Relaxed structures from a DFT study of randomly placed interstitial B atoms in Ru (P63/mmc); 3.1 per 100 lattice sites

They can include metastable forms, forms that only their symmetry keeps from distorting, and reference structures, such as a clean host or a free molecule. Many lattices were held, and may come from another functional. Learned potentials proposed many of the starting structures, and made any amorphous part.

A periodic cell (6 B and 192 Ru atoms), relaxed in PBEsol with the lattice free:
198
Lattice="5.4137 -9.3702 -8.5311 10.8191 -0.0004 8.5263 -5.41 -9.3645 8.5273" pbc="T T T"
Ru 5.403 -10.951 -5.297
Ru 4.08 -8.614 -5.321
Ru 6.773 -8.595 -5.321
Ru 2.722 -12.51 -3.202
Ru 5.424 -12.498 -3.201
Ru 4.061 -10.158 -3.193
Ru 6.767 -10.156 -3.204
Ru 9.463 -10.162 -3.202
Ru 2.711 -7.825 -3.185
Ru 5.419 -7.843 -3.229
Ru 8.12 -7.816 -3.21
Ru 4.071 -5.498 -3.165
Ru 2.715 -15.579 -1.081
Ru 4.069 -13.269 -1.074
Ru 6.768 -13.263 -1.078
Ru 2.712 -10.942 -1.065
Ru 5.41 -10.93 -1.082
Ru 8.116 -10.94 -1.08
Ru 10.823 -10.934 -1.091
Ru 1.355 -8.587 -1.063
Ru 4.057 -8.595 -1.068
Ru 6.763 -8.595 -1.075
Ru 9.447 -8.61 -1.108
Ru 12.166 -8.599 -1.09
Ru 5.416 -6.38 -1.118
Ru 2.676 -6.272 -1.073
Ru 8.134 -6.269 -1.08
Ru 3.955 -3.868 -1.106
Ru 1.375 -13.279 -1.029
Ru 1.334 -3.914 -1.033
B 5.415 -4.701 0.008
Ru 6.761 -14.833 1.04
Ru 5.397 -12.467 1.015
Ru 8.109 -12.494 1.024
Ru 10.857 -12.488 0.986
Ru 9.469 -10.151 1.04
Ru 12.185 -10.167 1.005
Ru 1.372 -10.139 1.03
Ru 6.744 -10.142 1.015
Ru 10.721 -7.878 0.998
Ru 13.621 -7.877 0.994
Ru -0.011 -17.173 1.073
Ru 2.722 -17.046 1.134
Ru 1.369 -14.828 1.066
Ru 4.064 -14.821 1.057
Ru 0.014 -12.483 1.055
Ru 2.713 -12.489 1.059
Ru 14.888 -10.16 1.061
Ru 4.054 -10.149 1.058
Ru 0.004 -7.8 1.067
Ru 2.697 -7.803 1.065
Ru 5.399 -7.835 1.077
Ru 8.117 -7.817 1.061
Ru 1.344 -5.476 1.076
Ru 3.953 -5.526 1.133
Ru 6.859 -5.54 1.14
Ru 9.442 -5.455 1.062
Ru -0.008 -3.133 1.072
Ru 2.679 -3.139 1.095
Ru 5.425 -3.018 1.134
Ru 1.252 -0.844 1.129
B 12.167 -7.041 2.128
Ru 9.594 -13.35 3.043
Ru 8.128 -15.716 3.118
Ru -1.334 -13.381 3.138
Ru 6.647 -13.223 3.114
Ru 0.106 -10.861 3.133
Ru 8.016 -10.852 3.119
Ru 10.925 -10.907 3.118
Ru 4.074 -17.948 3.212
Ru 0.003 -15.618 3.205
Ru 2.718 -15.587 3.233
Ru 5.397 -15.621 3.188
Ru 1.374 -13.278 3.187
Ru 4.061 -13.257 3.192
Ru 12.211 -13.285 3.17
Ru 2.701 -10.916 3.187
Ru 5.411 -10.916 3.191
Ru 13.531 -10.937 3.192
Ru -1.348 -8.551 3.186
Ru 1.365 -8.585 3.195
Ru 4.051 -8.579 3.196
Ru 6.748 -8.585 3.201
Ru 9.444 -8.584 3.199
Ru 8.13 -6.256 3.24
Ru 0.002 -6.237 3.197
Ru 2.689 -6.247 3.235
Ru 5.395 -6.248 3.211
Ru -1.335 -3.917 3.198
Ru 1.353 -3.905 3.21
Ru 4.049 -3.901 3.219
Ru 6.77 -3.898 3.218
Ru 9.456 -3.904 3.208
Ru 2.702 -1.572 3.216
Ru 12.184 -8.709 3.263
Ru 10.722 -6.197 3.269
Ru 13.628 -6.208 3.254
Ru 5.424 -1.558 3.263
B 8.116 -14.045 4.253
B -1.348 -11.699 4.263
B 9.472 -11.714 4.25
Ru 5.405 -17.172 5.327
Ru 8.117 -17.202 5.33
Ru 1.361 -14.836 5.321
Ru 4.065 -14.831 5.331
Ru 12.184 -14.826 5.314
Ru -2.831 -12.561 5.329
Ru 2.712 -12.478 5.297
Ru 5.384 -12.472 5.338
Ru 1.387 -10.122 5.333
Ru 4.057 -10.136 5.325
Ru 6.737 -10.119 5.342
Ru -2.694 -7.792 5.313
Ru 0.019 -7.787 5.296
Ru 2.711 -7.801 5.326
Ru 5.405 -7.792 5.324
Ru 8.111 -7.807 5.341
Ru 10.803 -7.82 5.35
Ru -1.339 -5.459 5.327
Ru 4.056 -5.459 5.329
Ru 6.756 -5.46 5.328
Ru 12.158 -5.464 5.343
Ru 1.355 -5.448 5.331
Ru 2.706 -3.124 5.329
Ru 5.409 -3.129 5.331
Ru 8.106 -3.117 5.331
Ru 10.8 -3.135 5.33
Ru 6.763 -0.778 5.332
Ru 6.666 -14.873 5.391
Ru 9.567 -14.905 5.383
Ru 0.106 -12.54 5.382
Ru 10.94 -12.537 5.394
Ru 12.192 -10.164 5.375
Ru 9.451 -10.053 5.404
Ru -1.342 -10.019 5.375
Ru 9.443 -5.455 5.373
Ru 7.993 -12.409 5.453
Ru 9.489 -17.968 7.419
Ru 1.482 -13.226 7.445
Ru -2.73 -11.031 7.414
Ru 4.073 -8.575 7.447
Ru -4.15 -8.526 7.395
Ru -1.247 -8.49 7.438
Ru 2.705 -6.241 7.445
Ru 5.418 -6.244 7.444
Ru 6.771 -3.907 7.448
Ru 8.114 -1.565 7.448
Ru 5.387 -15.619 7.485
Ru 8.12 -15.621 7.452
Ru 10.851 -15.623 7.485
Ru 4.055 -13.257 7.467
Ru 6.736 -13.253 7.484
Ru 9.474 -13.264 7.483
Ru 0.038 -10.902 7.453
Ru 2.721 -10.92 7.465
Ru 5.399 -10.916 7.462
Ru 8.105 -10.887 7.523
Ru 10.826 -10.921 7.48
Ru 1.363 -8.573 7.461
Ru 6.755 -8.572 7.464
Ru 9.465 -8.561 7.504
Ru 10.809 -6.25 7.468
Ru 0.016 -6.234 7.459
Ru 8.104 -6.245 7.461
Ru 4.057 -3.902 7.45
Ru 9.454 -3.906 7.467
Ru 10.785 -1.582 7.45
B -2.708 -9.352 8.538
Ru 9.497 -14.838 9.55
Ru 6.767 -14.72 9.539
Ru 2.717 -7.818 9.547
Ru 4.066 -5.496 9.516
Ru 2.736 -12.465 9.616
Ru 5.404 -12.483 9.595
Ru 8.103 -12.485 9.582
Ru 1.355 -10.142 9.591
Ru 4.061 -10.135 9.591
Ru 6.73 -10.125 9.567
Ru 9.476 -10.121 9.588
Ru 0.033 -7.782 9.607
Ru 5.42 -7.805 9.577
Ru 8.111 -7.797 9.591
Ru 6.771 -5.467 9.573
Ru 9.455 -5.473 9.596
Ru 8.125 -3.129 9.585
Ru -1.25 -10.187 9.664
Ru 6.726 -13.264 11.716
Ru 2.698 -10.916 11.73
Ru 5.4 -10.929 11.722
Ru 8.017 -10.861 11.661
Ru 1.361 -8.584 11.729
Ru 4.052 -8.588 11.71
Ru 6.761 -8.594 11.721
Ru 5.434 -6.254 11.695
Ru 8.117 -6.243 11.72
Ru 4.05 -10.153 13.845
Ru 5.402 -7.792 13.809
Ru 6.724 -10.144 13.85

A periodic cell (6 B and 192 Ru atoms), relaxed in PBEsol with the lattice free:
198
Lattice="-8.11 9.3616 -4.2672 -2.7028 4.6819 12.8034 10.8118 9.3607 0.0013" pbc="T T T"
Ru -5.411 10.939 -3.176
Ru -2.689 10.934 -3.152
Ru -4.053 13.272 -3.181
Ru -1.355 13.263 -3.18
Ru -0.013 15.604 -3.189
Ru 1.312 17.965 -3.166
Ru -6.755 8.71 -3.115
Ru 2.589 15.537 -3.116
Ru -1.358 5.478 -1.056
Ru -5.392 7.813 -1.052
Ru -2.695 7.805 -1.056
Ru -0.006 7.807 -1.062
Ru -4.047 10.146 -1.058
Ru -1.352 10.138 -1.061
Ru 1.343 10.14 -1.07
Ru 4.053 10.145 -1.063
Ru -5.402 12.49 -1.064
Ru -2.705 12.484 -1.059
Ru -0.009 12.475 -1.063
Ru 2.697 12.477 -1.061
Ru 5.401 12.482 -1.051
Ru 8.101 12.496 -1.058
Ru -1.367 14.816 -1.069
Ru -0.008 17.164 -1.061
Ru -4.027 5.451 -1.024
Ru 1.33 5.474 -1.038
Ru 2.69 7.824 -1.023
Ru -6.753 10.17 -1.029
Ru 6.743 10.172 -1.03
Ru 1.327 14.803 -1.027
Ru 4.05 14.812 -1.044
Ru 2.691 17.171 -1.042
Ru -8.087 10.935 1.036
Ru 2.699 10.895 1.028
Ru 1.337 13.24 1.048
Ru -0.031 15.589 1.005
Ru 5.428 15.617 1.034
Ru -1.361 17.926 1.039
Ru -0.021 1.579 1.11
Ru -1.362 3.918 1.077
Ru 1.345 3.911 1.078
Ru -2.695 6.25 1.068
Ru -0.004 6.245 1.066
Ru 2.694 6.243 1.073
Ru 5.395 6.241 1.076
Ru -6.749 8.586 1.056
Ru -4.047 8.583 1.066
Ru -1.354 8.579 1.067
Ru 1.339 8.582 1.068
Ru 4.05 8.581 1.068
Ru 6.746 8.583 1.073
Ru -5.392 10.915 1.066
Ru -2.698 10.919 1.063
Ru -0.006 10.911 1.058
Ru 5.4 10.923 1.064
Ru 8.1 10.931 1.08
Ru -6.746 13.259 1.063
Ru -4.051 13.258 1.067
Ru -1.36 13.251 1.06
Ru 4.061 13.253 1.055
Ru 6.759 13.262 1.064
Ru -2.712 15.59 1.06
Ru 2.704 15.607 1.052
Ru 1.357 17.941 1.054
Ru 2.705 12.362 3.129
Ru 1.249 14.861 3.122
Ru 4.166 14.879 3.129
Ru -0.021 17.049 3.13
Ru 1.451 19.558 3.135
Ru 0.004 3.133 3.204
Ru -4.044 5.472 3.194
Ru -1.343 5.463 3.192
Ru 1.356 5.456 3.194
Ru 4.05 5.461 3.203
Ru -5.389 7.801 3.198
Ru -2.698 7.799 3.193
Ru -0.004 7.79 3.19
Ru 2.703 7.792 3.189
Ru 5.408 7.786 3.189
Ru -6.743 10.138 3.193
Ru -4.037 10.138 3.193
Ru -1.353 10.133 3.193
Ru 1.351 10.132 3.187
Ru 4.051 10.124 3.182
Ru 6.761 10.134 3.192
Ru 9.457 10.145 3.21
Ru -8.084 12.471 3.184
Ru -5.375 12.464 3.156
Ru -2.707 12.475 3.189
Ru -0.032 12.458 3.173
Ru 5.436 12.471 3.177
Ru 8.12 12.488 3.187
Ru -4.059 14.811 3.19
Ru -1.354 14.808 3.196
Ru -2.728 17.139 3.184
Ru 2.739 17.17 3.175
B 2.708 14.041 4.249
B 0.003 18.717 4.271
Ru -6.641 13.227 5.244
Ru -1.338 3.899 5.323
Ru -2.695 6.242 5.317
Ru 0.007 6.21 5.281
Ru 2.708 6.238 5.319
Ru 4.059 8.549 5.285
Ru -4.039 8.578 5.328
Ru -1.367 8.573 5.302
Ru 1.363 8.571 5.295
Ru -8.061 10.904 5.316
Ru -5.387 10.924 5.325
Ru -2.718 10.93 5.294
Ru -0.012 10.927 5.302
Ru 2.71 10.891 5.282
Ru 5.404 10.919 5.262
Ru 8.118 10.926 5.306
Ru -9.551 13.218 5.255
Ru -4.055 13.247 5.326
Ru 1.223 13.216 5.347
Ru -1.362 13.25 5.325
Ru 6.779 13.271 5.287
Ru -5.386 15.616 5.324
Ru -2.709 15.591 5.342
Ru 5.442 15.616 5.344
Ru 4.071 17.932 5.329
Ru 4.166 13.22 5.37
Ru -0.026 15.579 5.358
Ru 2.727 15.695 5.405
Ru -4.053 17.91 5.35
Ru -1.45 17.88 5.405
Ru 1.46 17.864 5.375
Ru -0.025 20.39 5.396
B -8.118 14.077 6.381
Ru 0.006 7.714 7.333
Ru -1.348 5.474 7.436
Ru 1.361 5.469 7.438
Ru 2.726 7.788 7.448
Ru 4.057 10.026 7.397
Ru -1.449 10.198 7.399
Ru 1.415 10.178 7.383
Ru 6.687 10.176 7.375
Ru 2.593 12.531 7.412
Ru 5.528 12.524 7.429
Ru 8.102 12.497 7.415
Ru 1.377 19.411 7.432
Ru -5.387 7.802 7.474
Ru -2.719 7.802 7.45
Ru -6.725 10.121 7.466
Ru -4.044 10.147 7.465
Ru -7.969 12.409 7.475
Ru -5.37 12.476 7.483
Ru -2.708 12.485 7.469
Ru -0.024 12.503 7.49
Ru -4.057 14.823 7.473
Ru -1.36 14.815 7.482
Ru 1.341 14.826 7.495
Ru 6.767 14.83 7.465
Ru -6.662 14.865 7.547
Ru 4.073 14.862 7.478
Ru -5.386 17.149 7.525
Ru -2.718 17.144 7.518
Ru -0.005 17.152 7.497
Ru 2.717 17.172 7.541
Ru -1.375 19.482 7.519
Ru -0.131 21.925 7.471
B -0.014 9.343 8.542
B 4.048 11.708 8.527
B 1.326 21.07 8.588
Ru 0 6.36 9.533
Ru -2.737 6.273 9.584
Ru -4.054 8.595 9.609
Ru -5.402 10.919 9.61
Ru -2.731 10.944 9.62
Ru -6.718 13.274 9.642
Ru -4.05 13.266 9.616
Ru -1.359 13.266 9.614
Ru 1.316 13.28 9.619
Ru 6.762 13.288 9.588
Ru -2.711 15.596 9.615
Ru -0.012 15.605 9.612
Ru 2.709 15.615 9.613
Ru 5.4 15.612 9.616
Ru -1.363 17.938 9.616
Ru 1.341 17.923 9.63
Ru 4.059 17.946 9.616
Ru -1.462 8.538 9.689
Ru 1.446 8.537 9.689
Ru -8.012 10.852 9.7
Ru 2.626 10.886 9.697
Ru 5.468 10.869 9.686
Ru -0.007 11.027 9.677
Ru 4.038 13.38 9.67
Ru -1.456 5.56 11.792
Ru -2.743 7.803 11.786
Ru 0.001 7.822 11.778
Ru 1.34 10.144 11.801
Ru 4.047 10.14 11.772
Ru 2.682 12.495 11.762
Ru 5.395 12.501 11.768
Ru 6.744 14.839 11.756

A periodic cell (6 B and 192 Ru atoms), relaxed in PBEsol with the lattice free:
198
Lattice="1.349 -2.3344 12.7952 -12.1748 -7.0301 -0.0013 6.7563 -11.7045 -4.2721" pbc="T T T"
Ru 1.365 -14.848 -3.262
Ru -0.113 -12.53 -3.286
Ru -5.411 -17.168 -3.192
Ru -2.686 -17.169 -3.191
Ru -4.078 -14.816 -3.241
Ru -1.36 -14.815 -3.228
Ru 2.798 -12.58 -3.244
Ru 5.404 -12.492 -3.191
Ru 4.172 -10.167 -3.113
B 1.332 -11.742 -2.124
Ru -4.051 -17.98 -1.118
Ru -5.4 -15.593 -1.081
Ru 0.099 -15.573 -1.15
Ru -2.803 -15.545 -1.141
Ru -4.073 -13.267 -1.084
Ru -1.384 -13.255 -1.073
Ru 4.08 -13.292 -1.056
Ru -6.756 -13.228 -1.102
Ru -8.118 -10.921 -1.07
Ru -5.43 -10.916 -1.073
Ru -2.728 -10.926 -1.066
Ru -1.387 -8.695 -1.129
Ru -6.765 -8.585 -1.075
Ru -4.092 -8.597 -1.083
Ru 1.351 -8.551 -1.052
Ru 4.051 -8.561 -1.055
Ru -2.814 -6.194 -1.138
Ru 0.091 -6.176 -1.121
Ru 1.354 -3.902 -1.065
Ru 1.358 -13.399 -1
Ru -0.126 -10.892 -0.978
Ru 2.786 -10.867 -1.037
Ru 5.424 -10.945 -1.035
Ru 2.711 -6.216 -1.036
B -1.349 -16.389 -0.014
B -1.365 -7.024 -0.004
Ru -5.322 -17.23 0.999
Ru -6.759 -14.706 0.999
Ru -8.118 -7.835 1.029
Ru -6.752 -5.484 1.043
Ru -2.793 -17.236 1.112
Ru 1.362 -14.854 1.107
Ru -4.061 -14.797 1.058
Ru -1.362 -14.719 1.129
Ru -8.107 -12.479 1.064
Ru -5.419 -12.484 1.058
Ru -2.717 -12.48 1.069
Ru -0.02 -12.498 1.081
Ru 2.706 -12.499 1.078
Ru 5.405 -12.526 1.058
Ru -1.398 -10.154 1.117
Ru 3.956 -10.2 1.061
Ru -9.474 -10.147 1.065
Ru -6.772 -10.148 1.061
Ru -4.08 -10.135 1.068
Ru 1.347 -10.128 1.08
Ru -2.817 -7.862 1.132
Ru 0.08 -7.857 1.143
Ru -10.796 -7.816 1.067
Ru -5.416 -7.814 1.058
Ru 2.677 -7.786 1.068
Ru -4.076 -5.456 1.064
Ru -1.349 -5.362 1.142
Ru 1.377 -5.444 1.085
Ru 0.005 -3.151 1.108
Ru -2.69 -3.132 1.07
B -6.751 -16.371 2.148
Ru -8.101 -6.376 3.137
Ru -4.051 -17.958 3.196
Ru -1.353 -17.961 3.198
Ru -2.716 -15.593 3.208
Ru 0 -15.609 3.208
Ru 2.689 -15.627 3.195
Ru -4.058 -13.257 3.202
Ru 1.343 -13.272 3.197
Ru 4.047 -13.277 3.191
Ru 6.746 -13.27 3.18
Ru -6.764 -13.234 3.204
Ru -1.361 -13.236 3.231
Ru 5.402 -11.042 3.249
Ru -8.12 -10.93 3.192
Ru -5.411 -10.935 3.194
Ru -2.72 -10.92 3.21
Ru -0.017 -10.924 3.2
Ru 2.665 -10.94 3.212
Ru -9.461 -8.602 3.194
Ru -6.768 -8.597 3.194
Ru -4.083 -8.598 3.238
Ru -1.371 -8.588 3.221
Ru 1.361 -8.577 3.241
Ru -5.388 -6.267 3.189
Ru -2.712 -6.25 3.214
Ru 0.011 -6.24 3.218
Ru 2.705 -6.233 3.208
Ru -4.054 -3.915 3.202
Ru -1.346 -3.89 3.24
Ru 1.357 -3.902 3.213
Ru 0.014 -1.57 3.196
Ru -5.313 -15.523 3.264
Ru 3.958 -8.509 3.266
Ru -4.06 -19.4 5.275
Ru -2.706 -17.162 5.323
Ru -0.006 -17.173 5.317
Ru -5.384 -17.145 5.298
Ru 4.044 -14.86 5.28
Ru -6.771 -14.8 5.341
Ru -1.359 -14.813 5.321
Ru 1.331 -14.827 5.313
Ru -8.119 -12.487 5.33
Ru -5.414 -12.481 5.335
Ru -2.719 -12.472 5.335
Ru -0.017 -12.475 5.318
Ru 2.678 -12.49 5.318
Ru 5.384 -12.497 5.329
Ru -9.465 -10.161 5.327
Ru -6.759 -10.152 5.32
Ru -4.065 -10.156 5.332
Ru -1.366 -10.141 5.332
Ru 1.315 -10.133 5.3
Ru 4.043 -10.127 5.322
Ru -10.818 -7.816 5.329
Ru -8.115 -7.845 5.339
Ru -5.415 -7.809 5.335
Ru -2.716 -7.81 5.334
Ru -0.013 -7.8 5.335
Ru -4.057 -5.483 5.328
Ru -1.349 -5.472 5.324
Ru 1.35 -5.463 5.333
Ru -2.715 -3.132 5.335
Ru 0.005 -3.128 5.336
Ru -4.043 -14.8 5.366
Ru 2.682 -7.777 5.363
Ru -6.66 -5.532 5.395
Ru -0.028 -15.61 7.409
Ru 2.687 -15.609 7.431
Ru 4.034 -13.39 7.382
Ru -1.381 -13.258 7.447
Ru 1.295 -13.272 7.42
Ru -8.095 -10.937 7.422
Ru 2.596 -10.837 7.377
Ru 5.515 -10.834 7.383
Ru 4.054 -8.541 7.448
Ru -1.372 -3.923 7.417
Ru 1.357 -3.918 7.443
Ru -4.064 -17.91 7.462
Ru -1.348 -17.945 7.453
Ru -5.411 -15.59 7.457
Ru -2.706 -15.596 7.453
Ru -6.764 -13.256 7.459
Ru -4.066 -13.244 7.465
Ru 6.676 -13.211 7.5
Ru -5.413 -10.921 7.456
Ru -2.719 -10.922 7.46
Ru -0.02 -10.91 7.454
Ru -9.462 -8.59 7.452
Ru -6.764 -8.591 7.458
Ru -4.07 -8.593 7.459
Ru -1.367 -8.578 7.462
Ru 1.329 -8.569 7.468
Ru -5.393 -6.262 7.498
Ru -2.707 -6.246 7.454
Ru -0.008 -6.234 7.454
Ru 2.701 -6.224 7.46
B 4.083 -11.704 8.484
Ru -0.059 -12.492 9.544
Ru -9.368 -10.206 9.521
Ru -0.093 -3.186 9.52
Ru -5.398 -17.136 9.609
Ru -6.768 -14.818 9.59
Ru -4.07 -14.807 9.585
Ru -1.371 -14.823 9.579
Ru -8.115 -12.48 9.591
Ru -5.42 -12.472 9.589
Ru -2.733 -12.479 9.589
Ru 2.554 -12.393 9.586
Ru -6.766 -10.148 9.587
Ru -4.067 -10.144 9.587
Ru -1.383 -10.144 9.574
Ru 1.319 -10.11 9.59
Ru 4.04 -10.034 9.646
Ru -8.097 -7.793 9.58
Ru -5.419 -7.816 9.593
Ru -2.737 -7.799 9.552
Ru -0.017 -7.779 9.579
Ru 2.719 -7.777 9.561
Ru -4.067 -5.471 9.592
Ru -1.361 -5.467 9.579
Ru 1.346 -5.479 9.582
B 1.358 -2.355 10.658
Ru -8.097 -10.932 11.726
Ru -6.772 -8.583 11.723
Ru -4.059 -8.58 11.722
Ru -5.421 -6.254 11.719
Ru -2.707 -6.253 11.71
Ru 0.003 -6.225 11.717
Ru -1.369 -3.931 11.7
Ru -9.373 -8.521 11.785
Ru 1.356 -4.016 11.799
